Relaxed crystal structures

Er2Mn2C3 (C2/m), relaxed in r2SCAN:
{"group": "C2/m", "cell": {"a": 10.319, "b": 3.348, "c": 5.484, "beta": 106.15}, "sites": [["Er", "4i", 0.3923, 0, 0.6863], ["Mn", "4i", 0.1553, 0, 0.888], ["C", "2a", 0, 0, 0], ["C", "4i", 0.2841, 0, 0.2343]]}

ErMn2B6 (Immm), relaxed in r2SCAN:
{"group": "Immm", "cell": {"a": 3.086, "b": 6.386, "c": 8.223}, "sites": [["Er", "2a", 0, 0, 0], ["Mn", "4j", 0.5, 0, 0.3446], ["B", "4h", 0, 0.1437, 0.5], ["B", "8l", 0, 0.2364, 0.3037]]}

ErMn2Ge2 (I4/mmm), relaxed in r2SCAN:
{"group": "I4/mmm", "cell": {"a": 4.044, "c": 10.847}, "sites": [["Er", "2a", 0, 0, 0], ["Mn", "4d", 0, 0.5, 0.25], ["Ge", "4e", 0, 0, 0.3851]]}

ErMn2Si2 (I4/mmm), relaxed in r2SCAN:
{"group": "I4/mmm", "cell": {"a": 3.855, "c": 10.426}, "sites": [["Er", "2a", 0, 0, 0], ["Mn", "4d", 0, 0.5, 0.25], ["Si", "4e", 0, 0, 0.3832]]}

Er2Mn2Si2C (C2/m), relaxed in r2SCAN:
{"group": "C2/m", "cell": {"a": 10.755, "b": 3.809, "c": 6.902, "beta": 127.78}, "sites": [["Er", "4i", 0.4328, 0, 0.7105], ["Mn", "4i", 0.2022, 0, 0.0865], ["Si", "4i", 0.1406, 0, 0.6785], ["C", "2a", 0, 0, 0]]}

ErZrMn4Si4 (P4/mmm), relaxed in r2SCAN:
{"group": "P4/mmm", "cell": {"a": 3.785, "c": 10.417}, "sites": [["Er", "1a", 0, 0, 0], ["Zr", "1d", 0.5, 0.5, 0.5], ["Mn", "4i", 0, 0.5, 0.2532], ["Si", "2g", 0, 0, 0.3878], ["Si", "2h", 0.5, 0.5, 0.1169]]}
